Relaxed structures from a DFT study of interstitial H in amorphous In-Ga oxide (In:Ga = 3:1)

They can include metastable forms and reference structures, such as a clean host or a free molecule. Learned potentials proposed many of the starting structures, and made any amorphous part.

A periodic cell (Ga18HIn54O108, charge +1), relaxed in r2SCAN:
181
Lattice="13.2629 0 0 0 13.2629 0 0 0 13.2629" pbc="T T T"
H 6.255 7.036 0.095
O 1.491 1.352 0.194
O 4.375 9.841 0.176
O 5.378 7.383 0.355
O 9.04 1.042 0.45
Ga 7.274 1.443 0.532
O 10.624 8.741 0.512
O 4.046 12.56 0.769
O 0.72 4.23 0.904
O 7.675 9.048 0.99
O 12.323 11.724 0.997
O 0.954 9.3 1.097
In 2.581 10.76 1.119
O 9.473 11.343 1.13
In 7.397 4.697 1.158
In 12.042 5.079 1.228
In 10.35 2.276 1.453
In 3.999 5.985 1.544
O 2.094 6.81 1.549
In 9.104 7.559 1.524
O 6.372 11.38 1.627
O 2.918 2.91 1.729
O 5.492 4.615 1.845
In 5.629 9.27 1.753
In 11.186 10.175 1.967
O 10.512 6.134 2.089
O 6.439 1.386 2.196
O 8.674 3.495 2.293
O 1.537 12.228 2.28
In 1.696 1.263 2.362
O 11.71 3.402 2.38
In 5.243 12.892 2.574
In 0.591 7.876 2.716
In 8.149 10.702 2.665
In 4.687 2.937 2.785
In 1.422 4.588 2.814
O 7.844 6.297 2.777
O 4.672 7.646 3.009
O 3.595 10.301 3.008
Ga 13.01 12.247 2.972
O 13.041 0.819 3.082
O 9.608 9.167 3.089
O 3.52 0.616 3.363
O 10.019 1.387 3.384
O 13.184 5.976 3.373
O 11.274 11.757 3.417
O 3.377 4.895 3.511
O 12.434 9.222 3.491
In 9.565 5.123 3.616
O 6.678 9.363 3.647
In 7.928 2.183 3.903
O 0.991 3.004 4.064
In 6.554 7.199 4.073
Ga 3.525 8.695 4.108
In 2.68 11.982 4.092
Ga 10.059 12.939 4.116
In 12.104 2.337 4.225
O 8.438 12.109 4.153
O 1.714 8.548 4.33
O 5.795 2.589 4.471
O 5.615 12.069 4.468
O 0.571 11.591 4.675
In 10.746 8.819 4.817
O 11.049 4.147 4.875
O 8.351 4.001 5.022
O 5.781 5.465 5.073
O 10.048 6.775 5.054
Ga 5.939 10.345 5.054
Ga 3.947 5.313 5.197
Ga 0.294 9.767 5.2
In 12.222 5.822 5.456
O 4.454 9.382 5.57
O 10.945 0.185 5.669
O 8.29 1.173 5.678
O 3.487 7.001 5.756
O 12.71 7.814 5.821
O 6.973 7.699 6.045
In 7.104 12.755 5.967
O 2.727 1.474 6.051
In 1.434 3.142 6.133
Ga 6.959 4.557 6.132
O 11.921 10.298 6.073
O 3.01 11.879 6.066
In 4.757 2.004 6.159
O 12.651 2.446 6.307
O 3.583 3.973 6.416
O 0.895 5.263 6.494
In 1.487 7.395 6.464
O 9.525 9.241 6.514
O 6.929 10.692 6.54
In 9.91 3.998 6.66
In 12.335 12.273 6.72
In 8.868 7.18 6.8
O 1.393 9.48 6.765
O 5.486 0.317 7.022
Ga 9.684 0.663 7.05
In 5.112 7.799 6.996
Ga 2.437 0.039 7.066
O 6.241 3.281 7.273
O 11.209 5.455 7.346
O 8.215 5.199 7.383
In 3.064 10.406 7.521
O 8.668 12.43 7.46
Ga 8.535 10.521 7.555
O 0.663 0.106 7.681
O 9.449 2.387 7.865
In 11.43 9.382 7.959
O 5.303 6.077 8.123
O 11.191 0.26 8.256
In 12.585 1.918 8.301
O 1.2 3.118 8.328
O 4.65 9.358 8.331
In 4.535 4.104 8.376
Ga 1.236 5.098 8.491
O 1.93 6.883 8.451
O 10.016 7.566 8.526
O 12.524 11.154 8.637
O 3.082 12.408 8.591
O 4.037 2.046 8.829
O 7.516 9.11 8.799
In 7.683 3.015 8.91
Ga 11.548 6.365 8.936
In 4.98 0.115 9.044
O 12.545 7.971 8.985
O 9.848 10.437 8.969
O 6.412 11.838 9.33
O 12.936 5.143 9.429
Ga 6.04 10.051 9.385
O 1.93 10.196 9.511
In 0.957 12.181 9.505
O 2.916 4.624 9.691
Ga 8.826 8.233 9.772
O 6.701 1.358 9.872
In 1.149 8.203 9.908
In 10.935 12.038 9.894
O 6.022 4.04 10.034
In 6.191 6.132 9.965
In 2.397 2.53 10.056
O 12.149 2.227 10.301
O 8.078 6.575 10.311
O 1.709 0.637 10.633
O 8.923 3.516 10.562
In 7.646 12.918 10.722
O 11.036 6.222 10.791
O 9.643 0.209 10.961
O 5.266 9.621 11.014
O 4.591 6.701 11.104
In 3.262 10.57 11.062
O 12.785 12.54 11.062
O 4.342 12.375 11.178
In 10.348 2.236 11.338
Ga 3.065 5.636 11.261
O 1.375 6.408 11.279
O 9.509 8.6 11.377
In 5.724 2.478 11.487
In 12.853 4.915 11.498
O 1.071 3.342 11.631
In 9.301 5.313 11.582
O 13.197 8.988 11.642
O 2.735 8.599 11.741
In 0.04 1.297 11.869
O 3.7 2.252 11.895
O 10.794 11.068 11.91
O 7.502 11.227 11.92
In 11.402 7.966 11.979
Ga 4.551 8.299 12.112
In 3.01 0.254 12.422
O 6.417 0.5 12.458
In 13.047 10.929 12.468
O 1.889 11.47 12.457
O 10.976 4.094 12.575
In 8.968 10.035 12.751
In 5.676 11.69 12.839
O 3.3 4.9 12.936
O 11.499 1.305 12.992
O 6.989 3.119 13.032
In 1.24 7.668 13.014
O 12.628 6.537 13.07
Ga 2.169 3.356 13.239
O 8.298 6.106 13.228
In 10.47 12.736 13.169

A periodic cell (Ga18HIn54O108, charge +1), relaxed in HSE06:
181
Lattice="13.2629 0 0 0 13.2629 0 0 0 13.2629" pbc="T T T"
H 6.244 7.044 0.072
O 1.499 1.338 0.178
O 4.384 9.847 0.162
O 5.375 7.394 0.33
O 9.041 1.017 0.536
Ga 7.279 1.433 0.539
O 10.616 8.741 0.515
O 4.027 12.57 0.768
O 0.759 4.235 0.95
O 7.685 9.04 0.971
O 12.296 11.712 0.962
O 0.957 9.29 1.089
In 2.577 10.748 1.101
O 9.468 11.328 1.115
In 7.423 4.693 1.151
In 12.138 5.168 1.378
In 10.354 2.293 1.457
In 4.007 6.003 1.518
O 2.131 6.85 1.522
In 9.106 7.564 1.52
O 6.367 11.382 1.618
In 5.655 9.274 1.72
O 2.936 2.847 1.758
O 5.508 4.644 1.801
In 11.19 10.182 1.96
O 10.484 6.122 2.095
O 6.393 1.385 2.177
In 1.756 1.153 2.304
O 8.666 3.491 2.314
O 1.506 12.172 2.274
O 11.726 3.408 2.351
In 8.154 10.713 2.649
In 5.229 12.874 2.58
In 4.739 2.965 2.73
In 0.623 7.901 2.715
In 1.474 4.566 2.842
O 7.851 6.311 2.787
O 4.695 7.656 2.982
O 3.602 10.313 2.98
Ga 13.023 12.253 3.036
O 9.615 9.187 3.082
O 13.145 0.826 3.156
O 13.202 5.985 3.282
O 3.489 0.506 3.387
O 10.098 1.42 3.412
O 11.282 11.785 3.392
O 3.413 4.912 3.491
O 12.426 9.212 3.483
In 9.554 5.159 3.644
O 6.696 9.364 3.617
In 7.937 2.216 3.917
In 6.551 7.214 4.062
Ga 3.55 8.716 4.062
In 2.656 11.917 4.097
O 8.455 12.118 4.114
Ga 10.063 12.96 4.114
In 12.138 2.383 4.208
O 0.943 3.119 4.157
O 1.753 8.567 4.299
O 5.781 2.595 4.442
O 5.651 12.053 4.455
O 0.576 11.54 4.69
In 10.742 8.855 4.809
O 11.058 4.193 4.879
O 8.359 4.018 5.032
Ga 5.967 10.33 5.04
O 5.797 5.478 5.072
O 10.08 6.817 5.071
Ga 3.968 5.302 5.192
Ga 0.312 9.709 5.22
In 12.235 5.829 5.489
O 4.494 9.343 5.523
O 8.298 1.149 5.625
O 10.919 0.102 5.704
O 3.49 6.967 5.787
O 12.817 7.78 5.763
In 7.097 12.759 5.943
O 6.971 7.704 6.031
O 2.724 1.494 6.085
In 4.749 2.03 6.133
Ga 6.974 4.595 6.149
O 11.947 10.246 6.102
O 3.011 11.861 6.068
In 1.414 3.144 6.183
O 12.621 2.438 6.319
O 3.6 3.97 6.413
O 0.886 5.257 6.549
In 1.526 7.367 6.508
O 9.53 9.268 6.516
O 6.948 10.702 6.52
In 9.917 4.028 6.671
In 12.314 12.235 6.749
In 8.87 7.226 6.788
O 1.443 9.445 6.763
Ga 2.427 0.028 7.046
O 5.497 0.36 6.993
Ga 9.675 0.657 7.049
In 5.116 7.786 6.982
O 6.252 3.308 7.273
O 8.242 5.255 7.352
O 11.22 5.467 7.365
In 3.058 10.415 7.543
O 8.617 12.464 7.466
Ga 8.532 10.551 7.558
O 0.655 0.078 7.667
O 9.41 2.397 7.817
In 11.398 9.403 8.003
O 5.303 6.077 8.135
O 11.173 0.261 8.264
In 12.585 1.884 8.292
O 4.665 9.369 8.277
O 1.177 3.111 8.359
In 4.527 4.1 8.378
Ga 1.206 5.094 8.537
O 1.904 6.877 8.5
O 9.992 7.583 8.534
O 3.083 12.419 8.58
O 12.521 11.164 8.65
O 4.03 2.055 8.842
O 7.53 9.144 8.819
In 7.661 2.974 8.908
O 9.857 10.509 8.943
In 4.981 0.134 9.001
Ga 11.537 6.382 8.956
O 12.536 7.983 8.966
O 6.375 11.849 9.336
Ga 6.027 10.057 9.371
O 12.912 5.156 9.481
O 1.923 10.205 9.523
In 0.955 12.186 9.503
O 2.905 4.612 9.699
Ga 8.79 8.198 9.793
O 6.678 1.347 9.877
In 1.123 8.207 9.925
In 10.927 12.073 9.909
O 6.008 4.023 10.037
In 6.162 6.103 9.981
In 2.394 2.526 10.071
O 12.154 2.173 10.282
O 8.033 6.571 10.35
O 8.906 3.503 10.523
O 1.699 0.639 10.632
In 7.626 12.908 10.724
O 10.999 6.256 10.798
O 9.605 0.235 10.949
O 5.223 9.592 10.968
O 4.57 6.678 11.116
In 3.249 10.563 11.076
O 12.793 12.532 11.058
O 4.329 12.35 11.197
In 10.354 2.239 11.298
Ga 3.041 5.619 11.274
O 1.365 6.408 11.302
O 9.516 8.639 11.358
In 5.726 2.468 11.495
In 12.814 4.898 11.538
In 9.299 5.28 11.566
O 1.055 3.335 11.655
O 2.718 8.602 11.747
O 13.164 8.98 11.651
In 0.03 1.29 11.868
O 3.711 2.229 11.886
O 10.764 11.11 11.897
O 7.468 11.222 11.919
In 11.378 7.954 12.002
Ga 4.533 8.294 12.091
In 3.009 0.245 12.398
O 6.428 0.499 12.458
O 10.952 4.052 12.471
In 13.03 10.929 12.453
O 1.874 11.458 12.457
In 8.957 10.051 12.734
In 5.66 11.71 12.847
O 3.296 4.87 12.942
O 11.484 1.3 12.98
O 6.994 3.106 13.038
In 1.227 7.666 13.013
O 12.614 6.511 13.085
O 8.333 6.077 13.228
In 10.475 12.739 13.193
Ga 2.159 3.345 13.26

A periodic cell (Ga18HIn54O108, charge +1), relaxed in r2SCAN:
181
Lattice="13.2629 0 0 0 13.2629 0 0 0 13.2629" pbc="T T T"
O 4.366 9.984 0.136
O 1.514 1.367 0.168
O 9.089 1.169 0.274
O 5.281 7.427 0.384
Ga 7.315 1.506 0.519
O 10.654 8.771 0.564
O 4.062 12.666 0.787
O 0.682 4.211 0.877
O 7.737 9.056 0.98
O 12.351 11.739 1.003
O 1.003 9.29 1.108
In 2.607 10.799 1.138
In 7.32 4.749 1.203
O 9.479 11.394 1.15
In 12.097 5.16 1.333
In 10.359 2.348 1.395
In 4.026 6.083 1.44
O 2.04 6.726 1.592
In 5.646 9.18 1.638
O 6.356 11.372 1.638
O 2.882 2.95 1.729
In 9.158 7.675 1.692
O 5.43 4.643 1.866
O 10.435 6.111 2.045
In 11.203 10.229 1.996
O 6.58 1.351 2.208
In 1.713 1.267 2.324
O 8.654 3.54 2.253
O 1.552 12.266 2.292
O 11.669 3.455 2.399
In 5.276 12.946 2.574
O 7.817 6.321 2.746
In 0.604 7.902 2.731
In 8.117 10.733 2.66
In 1.458 4.626 2.77
In 4.58 3.046 2.89
O 4.63 7.648 3.046
O 3.555 10.34 3.037
Ga 13.034 12.286 2.994
O 13.06 0.859 3.072
O 9.625 9.235 3.148
O 9.991 1.393 3.306
O 13.137 5.987 3.316
O 3.539 0.667 3.368
O 11.3 11.8 3.426
O 12.454 9.253 3.502
O 3.372 4.862 3.573
In 9.55 5.097 3.61
O 6.663 9.348 3.591
In 7.916 2.164 3.866
O 0.965 3.08 4.063
In 6.502 7.193 4.062
Ga 3.52 8.744 4.102
In 2.714 12.037 4.109
Ga 10.055 12.972 4.093
In 12.12 2.364 4.213
O 8.45 12.113 4.152
O 1.713 8.549 4.363
O 5.775 2.547 4.462
O 5.615 12.073 4.459
O 0.589 11.631 4.692
In 10.792 8.816 4.85
O 11.037 4.148 4.88
O 8.335 3.986 5.007
O 10.039 6.777 5.022
Ga 5.947 10.336 5.013
O 5.768 5.444 5.062
Ga 3.931 5.325 5.244
Ga 0.327 9.807 5.208
In 12.221 5.809 5.458
O 10.955 0.209 5.642
O 4.47 9.381 5.567
O 8.299 1.162 5.653
O 3.479 6.997 5.821
O 12.694 7.801 5.821
O 2.711 1.454 6.033
O 6.987 7.682 6.023
In 7.116 12.738 5.954
In 1.433 3.142 6.122
Ga 6.952 4.556 6.129
O 11.945 10.306 6.08
O 3.013 11.872 6.083
In 4.748 1.969 6.166
O 12.649 2.443 6.303
O 3.574 3.951 6.427
O 0.883 5.269 6.498
In 1.476 7.404 6.488
O 6.961 10.662 6.496
O 9.566 9.22 6.55
In 9.901 3.987 6.658
In 12.339 12.285 6.715
In 8.879 7.167 6.793
O 1.391 9.492 6.79
O 5.506 0.292 7.027
Ga 9.69 0.65 7.024
In 5.132 7.804 6.99
Ga 2.428 0.034 7.077
O 6.24 3.258 7.248
O 11.19 5.463 7.339
O 8.212 5.191 7.379
O 8.682 12.411 7.443
In 3.076 10.403 7.546
Ga 8.534 10.506 7.559
O 0.662 0.095 7.701
O 9.449 2.366 7.844
In 11.431 9.385 7.971
O 5.338 6.043 8.071
O 11.191 0.238 8.234
In 12.58 1.907 8.299
O 1.188 3.103 8.317
O 4.665 9.346 8.326
In 4.532 4.081 8.364
Ga 1.22 5.084 8.493
O 1.905 6.875 8.472
O 9.983 7.513 8.565
O 12.532 11.139 8.647
O 3.08 12.397 8.595
O 4.03 2.014 8.782
O 7.515 9.061 8.804
In 7.662 2.94 8.868
Ga 11.558 6.36 8.934
In 4.983 0.076 9.047
O 12.542 7.968 8.98
O 9.836 10.415 8.994
O 6.428 11.794 9.323
O 12.917 5.114 9.433
Ga 6.044 10.009 9.411
In 0.982 12.148 9.52
O 1.97 10.18 9.565
O 2.902 4.606 9.66
Ga 8.828 8.224 9.806
O 6.685 1.318 9.863
In 6.205 6.097 9.913
In 1.147 8.201 9.928
In 10.951 12.023 9.894
In 2.403 2.512 10.027
O 6.034 4.007 9.999
O 12.122 2.189 10.297
O 8.904 3.435 10.516
O 8.041 6.589 10.469
O 1.721 0.626 10.621
In 7.646 12.893 10.719
O 11.064 6.23 10.805
O 9.649 0.162 10.933
O 4.587 6.638 11.034
O 5.284 9.525 11.016
O 12.8 12.521 11.063
Ga 3.048 5.621 11.228
In 3.31 10.509 11.154
O 4.365 12.355 11.176
O 1.349 6.389 11.28
In 10.324 2.166 11.361
O 9.506 8.591 11.419
In 5.738 2.481 11.485
In 12.858 4.906 11.521
In 9.375 5.207 11.473
O 1.065 3.332 11.602
O 13.202 8.975 11.664
In 0.055 1.29 11.845
O 2.762 8.533 11.776
O 3.712 2.255 11.851
O 10.812 11.066 11.932
O 7.494 11.233 11.945
In 11.4 7.969 12.025
Ga 4.591 8.187 12.12
In 3.03 0.262 12.396
O 6.443 0.545 12.462
O 10.905 4.042 12.549
In 13.071 10.923 12.48
O 1.901 11.48 12.471
H 7.739 6.711 12.723
In 8.992 10.072 12.761
O 3.267 4.899 12.91
In 5.68 11.74 12.878
O 11.559 1.291 13.007
O 6.979 3.194 13.036
In 1.255 7.646 13.031
O 12.618 6.534 13.089
Ga 2.15 3.361 13.219
O 8.359 6.114 13.178
In 10.517 12.747 13.189

A periodic cell (Ga18HIn54O108, charge +1), relaxed in HSE06:
181
Lattice="13.2629 0 0 0 13.2629 0 0 0 13.2629" pbc="T T T"
Ga 2.111 3.361 0.001
O 4.354 10.008 0.132
O 1.527 1.356 0.154
O 9.107 1.148 0.305
O 5.266 7.461 0.363
Ga 7.332 1.478 0.529
O 10.66 8.779 0.561
O 4.035 12.695 0.798
O 0.695 4.228 0.93
O 12.302 11.722 0.878
O 7.752 9.048 0.965
O 1.008 9.257 1.108
In 2.58 10.778 1.132
O 9.477 11.385 1.12
In 7.343 4.736 1.197
In 10.363 2.328 1.41
In 12.129 5.209 1.405
In 4.03 6.12 1.404
O 2.055 6.732 1.592
In 5.663 9.192 1.607
O 6.348 11.367 1.627
In 9.177 7.7 1.704
O 2.874 2.893 1.782
O 5.44 4.691 1.83
O 10.405 6.095 2.029
In 11.239 10.264 1.968
In 1.81 1.114 2.249
O 6.635 1.295 2.223
O 8.657 3.535 2.26
O 1.493 12.172 2.341
O 11.679 3.452 2.363
In 8.129 10.738 2.625
In 5.286 12.938 2.583
O 7.826 6.332 2.741
In 0.623 7.937 2.748
In 1.474 4.652 2.796
In 4.577 3.155 2.891
O 4.647 7.647 3.024
O 3.564 10.33 3.009
O 9.659 9.265 3.123
O 13.227 0.896 3.218
Ga 13.078 12.329 3.209
O 10.055 1.414 3.332
O 13.137 6.035 3.278
O 3.518 0.529 3.395
O 11.33 11.863 3.368
O 12.458 9.283 3.506
O 3.384 4.884 3.583
In 9.539 5.121 3.619
O 6.689 9.336 3.555
In 7.918 2.169 3.853
In 6.497 7.193 4.043
Ga 3.545 8.744 4.075
In 2.736 11.951 4.134
O 8.48 12.083 4.123
Ga 10.052 12.985 4.097
In 12.16 2.437 4.205
O 0.87 3.309 4.201
O 5.735 2.534 4.422
O 1.746 8.578 4.35
O 5.653 12.044 4.444
In 10.791 8.851 4.835
O 0.604 11.608 4.811
O 11.04 4.198 4.873
O 8.335 3.982 4.992
O 10.069 6.818 5.015
Ga 5.991 10.309 4.992
O 5.775 5.442 5.055
Ga 3.942 5.326 5.264
Ga 0.335 9.742 5.258
In 12.246 5.823 5.473
O 4.519 9.344 5.522
O 8.312 1.121 5.585
O 10.942 0.123 5.669
O 12.787 7.793 5.775
O 3.481 6.982 5.856
In 7.108 12.735 5.934
O 6.984 7.673 6.002
O 2.698 1.48 6.057
In 4.733 1.994 6.148
Ga 6.971 4.574 6.126
O 11.952 10.266 6.106
O 3.043 11.86 6.104
In 1.409 3.158 6.187
O 12.607 2.449 6.328
O 3.585 3.953 6.439
O 9.563 9.237 6.534
O 6.979 10.665 6.479
O 0.88 5.285 6.577
In 1.509 7.385 6.55
In 9.915 4.01 6.654
In 12.335 12.253 6.743
In 8.887 7.202 6.765
O 1.437 9.462 6.811
O 5.52 0.336 7
Ga 9.685 0.639 7.013
In 5.144 7.802 6.983
Ga 2.42 0.031 7.059
O 6.25 3.28 7.243
O 8.245 5.235 7.324
O 11.202 5.479 7.338
O 8.64 12.437 7.443
Ga 8.537 10.526 7.548
In 3.07 10.417 7.588
O 0.659 0.082 7.693
O 9.407 2.373 7.783
In 11.407 9.4 8
O 5.333 6.05 8.091
O 11.177 0.241 8.234
In 12.578 1.881 8.296
O 4.679 9.36 8.284
O 1.169 3.1 8.355
In 4.533 4.079 8.37
Ga 1.204 5.089 8.544
O 1.901 6.878 8.536
O 9.969 7.537 8.552
O 12.531 11.149 8.649
O 3.077 12.418 8.592
O 4.024 2.023 8.781
O 7.522 9.095 8.825
In 7.645 2.898 8.86
Ga 11.552 6.38 8.934
In 4.984 0.096 9.007
O 12.545 7.979 8.95
O 9.845 10.467 8.954
O 6.391 11.808 9.333
Ga 6.032 10.019 9.407
O 12.897 5.132 9.468
In 0.979 12.16 9.513
O 1.96 10.195 9.591
O 2.898 4.593 9.673
Ga 8.8 8.193 9.81
O 6.667 1.308 9.869
In 6.174 6.071 9.937
In 10.931 12.055 9.88
In 2.409 2.507 10.043
O 6.029 3.989 10
In 1.127 8.206 9.951
O 12.127 2.153 10.279
O 8.893 3.418 10.479
O 8.013 6.569 10.451
O 1.71 0.63 10.625
In 7.624 12.882 10.727
O 11.024 6.263 10.79
O 9.609 0.195 10.893
O 5.235 9.5 10.979
O 12.795 12.521 11.036
O 4.567 6.602 11.061
In 3.292 10.505 11.185
O 4.349 12.332 11.196
In 10.33 2.163 11.328
Ga 3.023 5.592 11.251
O 1.339 6.376 11.31
In 9.368 5.186 11.425
O 9.489 8.597 11.409
In 5.75 2.469 11.494
In 12.822 4.889 11.536
O 1.051 3.327 11.633
O 13.168 8.956 11.663
In 0.049 1.285 11.838
O 3.735 2.226 11.822
O 2.737 8.528 11.789
O 10.751 11.096 11.865
O 7.452 11.222 11.94
In 11.369 7.953 12.04
Ga 4.565 8.179 12.093
In 3.038 0.259 12.369
O 10.909 4.024 12.436
In 13.049 10.917 12.414
O 6.453 0.536 12.468
O 1.878 11.47 12.481
H 7.746 6.673 12.708
In 8.978 10.084 12.735
O 3.257 4.865 12.929
In 5.656 11.758 12.888
O 11.554 1.29 12.984
In 1.232 7.625 13.041
O 6.968 3.164 13.059
O 8.355 6.058 13.141
O 12.594 6.506 13.087
In 10.541 12.735 13.179

A periodic cell (Ga18HIn54O108, charge +1), relaxed in r2SCAN:
181
Lattice="13.2629 0 0 0 13.2629 0 0 0 13.2629" pbc="T T T"
O 8.561 6.054 0.017
O 1.474 1.356 0.194
O 5.217 7.328 0.342
O 4.527 10.032 0.306
O 8.969 0.97 0.513
Ga 7.246 1.563 0.502
O 10.657 8.763 0.5
O 4.103 12.654 0.823
O 0.663 4.184 0.908
O 7.729 9.088 1.036
O 12.327 11.722 1.001
In 7.363 4.804 1.107
In 11.97 5.017 1.121
O 0.999 9.273 1.151
In 2.626 10.761 1.181
O 9.473 11.332 1.169
H 7.538 12.352 1.265
In 3.977 6.003 1.44
In 10.29 2.241 1.465
In 9.188 7.538 1.514
O 2.011 6.701 1.6
In 5.683 8.934 1.621
O 6.751 11.858 1.559
O 2.919 2.931 1.693
O 5.488 4.673 1.846
In 11.216 10.171 1.988
O 6.425 1.519 2.172
O 10.635 6.185 2.17
O 8.636 3.53 2.25
O 1.54 12.265 2.287
In 1.674 1.322 2.377
O 11.612 3.427 2.379
In 5.226 13.067 2.592
In 4.646 3.056 2.824
In 1.405 4.634 2.792
O 7.863 6.334 2.755
In 0.583 7.857 2.765
In 8.202 10.57 2.755
O 12.993 0.848 3.026
Ga 13.013 12.277 2.964
O 4.631 7.602 3.067
O 9.675 9.098 3.111
O 3.524 10.329 3.088
O 3.478 0.68 3.413
O 9.973 1.376 3.385
O 11.282 11.769 3.412
O 3.37 4.847 3.531
O 13.242 5.99 3.533
O 12.464 9.242 3.529
In 9.59 5.099 3.585
O 6.595 9.383 3.552
In 7.896 2.216 3.884
O 0.987 3 4.02
In 6.53 7.154 4.067
Ga 3.507 8.714 4.12
In 2.672 12.036 4.115
Ga 10.045 12.929 4.115
In 12.092 2.344 4.206
O 8.456 12.041 4.177
O 1.695 8.544 4.388
O 5.607 12.089 4.394
O 5.766 2.567 4.473
O 0.562 11.653 4.697
O 11.035 4.116 4.888
In 10.801 8.748 4.851
O 8.33 4.017 5.007
Ga 5.887 10.36 4.998
O 5.76 5.437 5.064
O 10.03 6.728 5.071
Ga 3.921 5.314 5.207
Ga 0.311 9.831 5.21
In 12.22 5.787 5.486
O 8.271 1.159 5.642
O 4.444 9.383 5.584
O 10.926 0.176 5.668
O 3.471 6.994 5.781
O 12.636 7.798 5.906
In 7.096 12.742 5.939
O 6.957 7.704 6.012
O 2.708 1.448 6.06
In 1.432 3.126 6.103
Ga 6.935 4.547 6.135
O 11.927 10.313 6.079
O 3.009 11.864 6.087
In 4.736 1.975 6.154
O 12.672 2.399 6.275
O 3.568 3.952 6.41
In 1.459 7.407 6.449
O 0.904 5.248 6.498
O 9.521 9.232 6.497
O 6.922 10.677 6.47
In 9.875 3.994 6.649
In 12.326 12.28 6.731
In 8.841 7.176 6.785
O 1.366 9.498 6.798
O 5.47 0.279 7.004
Ga 9.665 0.646 7.037
In 5.104 7.797 6.99
Ga 2.424 0.021 7.087
O 6.23 3.249 7.256
O 8.189 5.19 7.388
O 11.205 5.404 7.364
In 3.062 10.392 7.547
Ga 8.519 10.511 7.526
O 8.634 12.423 7.456
O 0.657 0.087 7.709
O 9.431 2.367 7.841
In 11.427 9.376 7.946
O 5.332 6.042 8.063
O 11.175 0.245 8.251
In 12.59 1.897 8.277
O 1.185 3.092 8.309
O 4.647 9.337 8.349
In 4.523 4.085 8.356
O 1.902 6.895 8.436
Ga 1.238 5.086 8.46
O 9.996 7.546 8.506
O 3.074 12.387 8.61
O 12.528 11.141 8.662
O 4.029 2.021 8.819
O 7.507 9.101 8.787
In 7.671 2.986 8.886
Ga 11.538 6.359 8.921
O 9.838 10.433 8.947
In 4.978 0.091 9.032
O 12.498 7.985 9.037
O 12.945 5.15 9.406
Ga 6.029 10.016 9.419
O 6.395 11.806 9.362
In 0.966 12.156 9.531
O 2.886 4.605 9.645
O 1.954 10.169 9.574
O 6.691 1.337 9.843
Ga 8.829 8.233 9.762
In 6.214 6.106 9.91
In 1.122 8.2 9.898
In 10.935 12.021 9.898
In 2.378 2.505 10.037
O 6.02 4.021 9.996
O 12.161 2.188 10.281
O 8.072 6.586 10.337
O 8.934 3.501 10.522
O 1.704 0.619 10.648
In 7.645 12.922 10.719
O 11.039 6.228 10.768
O 9.641 0.204 10.954
O 4.554 6.667 10.956
O 5.28 9.56 11.058
In 3.284 10.516 11.145
O 12.792 12.522 11.091
Ga 3.043 5.624 11.205
O 4.326 12.355 11.204
In 10.359 2.224 11.293
O 1.379 6.448 11.257
O 9.523 8.62 11.36
In 5.701 2.483 11.453
In 12.869 4.925 11.461
In 9.325 5.291 11.537
O 1.059 3.337 11.611
O 13.227 8.994 11.671
In 0.028 1.289 11.878
O 3.686 2.247 11.869
O 2.806 8.596 11.909
O 10.787 11.073 11.915
In 11.415 7.973 11.952
O 7.516 11.274 11.979
Ga 4.608 8.155 12.09
In 3.005 0.261 12.443
O 6.41 0.565 12.44
O 11.023 4.079 12.51
In 13.08 10.927 12.495
O 1.924 11.466 12.524
In 8.99 10.041 12.751
In 5.66 11.739 12.835
O 3.245 4.899 12.886
O 11.453 1.307 12.99
O 6.993 3.21 12.962
O 12.625 6.527 13.04
In 1.245 7.65 13.047
Ga 2.137 3.357 13.227
In 10.468 12.724 13.182
